Relaxed structures from a DFT study of the aqueous equilibrium [Al(C6H4O2)(H2O)4]⁺ + C6H4O2²⁻ ⇌ [Al(C6H4O2)2(H2O)2]⁻ + 2 H2O; ligand, in any protonation state: catecholate

They can include metastable forms and fragments. Learned potentials proposed many of the starting structures.

A dissolved species (1 Al, 12 C, 12 H and 6 O atoms, charge -1, singlet), relaxed in B3LYP-D4 in a continuum of water:
31
pbc="F F F"
Al 0.029 -0.007 -0.012
O 0.66 -0.668 -1.63
C 1.903 -1.162 -1.502
C 2.648 -1.737 -2.533
C 3.945 -2.22 -2.276
C 4.49 -2.128 -0.994
C 3.747 -1.552 0.054
C 2.46 -1.069 -0.19
O 1.66 -0.504 0.73
H 2.213 -1.806 -3.535
H 4.524 -2.669 -3.088
H 5.498 -2.504 -0.797
H 4.165 -1.475 1.062
O -1.647 0.374 -0.721
C -2.429 0.984 0.187
C -3.744 1.397 -0.036
C -4.466 2.028 0.994
C -3.872 2.244 2.24
C -2.548 1.831 2.477
C -1.823 1.202 1.461
O -0.557 0.765 1.575
H -4.201 1.223 -1.015
H -5.495 2.349 0.814
H -4.434 2.736 3.039
H -2.074 1.995 3.449
O -0.692 -1.869 0.528
O 0.777 1.84 -0.562
H 0.846 1.968 -1.523
H -1.638 -1.907 0.744
H -0.232 -2.266 1.286
H 0.287 2.608 -0.227

A dissolved species (1 Al, 12 C, 10 H and 5 O atoms, charge -1, singlet), relaxed in B3LYP-D4 in a continuum of water:
28
pbc="F F F"
Al -0.072 -0.395 -0.302
O -0.83 -0.644 1.336
C -0.015 -1.32 2.176
C -0.335 -1.69 3.482
C 0.608 -2.394 4.253
C 1.856 -2.72 3.716
C 2.186 -2.349 2.399
C 1.256 -1.65 1.627
O 1.446 -1.232 0.363
H -1.315 -1.428 3.891
H 0.359 -2.685 5.277
H 2.586 -3.266 4.32
H 3.162 -2.599 1.972
O 0.871 0.981 -1.031
C 0.082 1.812 -1.75
C 0.526 2.925 -2.462
C -0.404 3.709 -3.171
C -1.76 3.375 -3.163
C -2.215 2.253 -2.445
C -1.299 1.47 -1.738
O -1.602 0.381 -1.01
H 1.59 3.177 -2.461
H -0.057 4.581 -3.732
H -2.478 3.986 -3.716
H -3.275 1.986 -2.431
O -0.336 -1.89 -1.483
H 0.357 -2.551 -1.642
H -0.893 -1.822 -2.276

A dissolved species (1 Al, 12 C, 12 H and 6 O atoms, charge -1, singlet), relaxed in B3LYP-D4 in a continuum of water:
31
pbc="F F F"
Al -0.508 -0.32 -0.554
O -0.684 -1.91 0.402
C -1.823 -1.926 1.114
C -2.26 -2.977 1.924
C -3.479 -2.859 2.617
C -4.253 -1.701 2.499
C -3.82 -0.638 1.684
C -2.614 -0.749 0.996
O -2.092 0.198 0.185
H -1.649 -3.88 2.012
H -3.82 -3.682 3.25
H -5.2 -1.616 3.039
H -4.417 0.273 1.583
O 1.097 0.106 0.087
C 2.103 0.896 -0.324
C 2.636 1.868 0.539
C 3.718 2.67 0.164
C 4.291 2.511 -1.102
C 3.769 1.556 -1.98
C 2.684 0.751 -1.613
O 2.246 -0.179 -2.513
H 2.18 1.974 1.527
H 4.111 3.414 0.861
H 5.139 3.128 -1.411
H 4.199 1.418 -2.976
O -0.303 -0.981 -2.203
O -0.638 1.551 -1.402
H -0.074 1.748 -2.168
H 1.32 -0.505 -2.337
H -1.539 1.807 -1.661
H -0.317 -1.947 -2.24

A dissolved species (1 Al, 12 C, 10 H and 5 O atoms, charge -1, singlet), relaxed in B3LYP-D4 in a continuum of water:
28
pbc="F F F"
Al -1.227 -0.706 -1.551
O 0.135 -1.838 -1.228
C 0.002 -2.339 0.026
C 0.901 -3.219 0.628
C 0.655 -3.672 1.936
C -0.479 -3.245 2.632
C -1.389 -2.356 2.033
C -1.153 -1.903 0.735
O -1.96 -1.047 0.057
H 1.786 -3.545 0.075
H 1.36 -4.362 2.407
H -0.665 -3.6 3.649
H -2.279 -2.014 2.567
O -0.721 0.963 -1.746
C 0.054 1.793 -1.019
C 0.699 1.447 0.176
C 1.487 2.389 0.852
C 1.635 3.682 0.343
C 0.993 4.041 -0.85
C 0.211 3.104 -1.523
O -0.422 3.438 -2.689
H 0.586 0.438 0.577
H 1.984 2.103 1.782
H 2.249 4.417 0.869
H 1.094 5.046 -1.267
O -2.222 -1.157 -2.899
H -0.908 2.646 -2.987
H -2.406 -0.502 -3.585

A dissolved species with 12 outer waters (1 Al, 12 C, 36 H and 18 O atoms, charge -1, singlet), relaxed in B3LYP-D4 in a continuum of water:
67
pbc="F F F"
Al 0.144 -0.654 -0.026
O 0.603 -1.659 -1.538
C 1.92 -1.951 -1.555
C 2.558 -2.68 -2.561
C 3.942 -2.917 -2.48
C 4.681 -2.43 -1.399
C 4.046 -1.698 -0.381
C 2.675 -1.458 -0.457
O 1.969 -0.768 0.469
H 1.973 -3.062 -3.401
H 4.436 -3.488 -3.27
H 5.756 -2.618 -1.34
H 4.611 -1.312 0.472
O -1.688 -0.626 -0.471
C -2.405 0.065 0.447
C -3.784 0.259 0.388
C -4.423 1.012 1.389
C -3.681 1.565 2.434
C -2.289 1.372 2.5
C -1.647 0.62 1.513
O -0.326 0.376 1.47
H -4.353 -0.175 -0.438
H -5.505 1.164 1.342
H -4.179 2.153 3.209
H -1.702 1.803 3.314
O -0.127 -2.341 1.047
O 0.519 1.008 -0.993
H 0.68 1.045 -1.973
H -1.042 -2.642 1.296
H 0.411 -2.333 1.87
H -0.022 1.805 -0.761
O -2.619 -3.234 1.559
H -2.855 -3.258 0.598
H -2.604 -4.161 1.841
O -2.942 -2.903 -1.14
H -2.45 -2.053 -0.98
H -2.314 -3.466 -1.617
O 1.892 -1.862 2.945
H 2.112 -1.465 2.066
H 1.636 -1.075 3.463
O 1.252 3.789 1.305
H 1.858 3.015 1.259
H 0.95 3.799 2.242
O -0.327 -1.155 -3.974
H 0.006 -1.435 -3.073
H -0.11 -1.873 -4.585
O -1.533 2.819 -3.076
H -1.957 1.927 -3.006
H -1.313 3.056 -2.154
O 0.808 1.345 -3.65
H 0.034 1.951 -3.618
H 0.44 0.484 -3.953
O -2.507 0.241 -2.942
H -2.236 -0.054 -2.039
H -1.876 -0.244 -3.513
O -0.86 3.226 -0.275
H -0.115 3.497 0.329
H -1.556 2.893 0.315
O 2.948 1.553 1.393
H 2.645 0.694 0.99
H 3.901 1.605 1.23
O 1.217 0.937 3.561
H 0.578 0.728 2.821
H 2.023 1.175 3.06
O 0.416 3.533 3.962
H 0.695 2.581 3.941
H 1.013 3.957 4.596
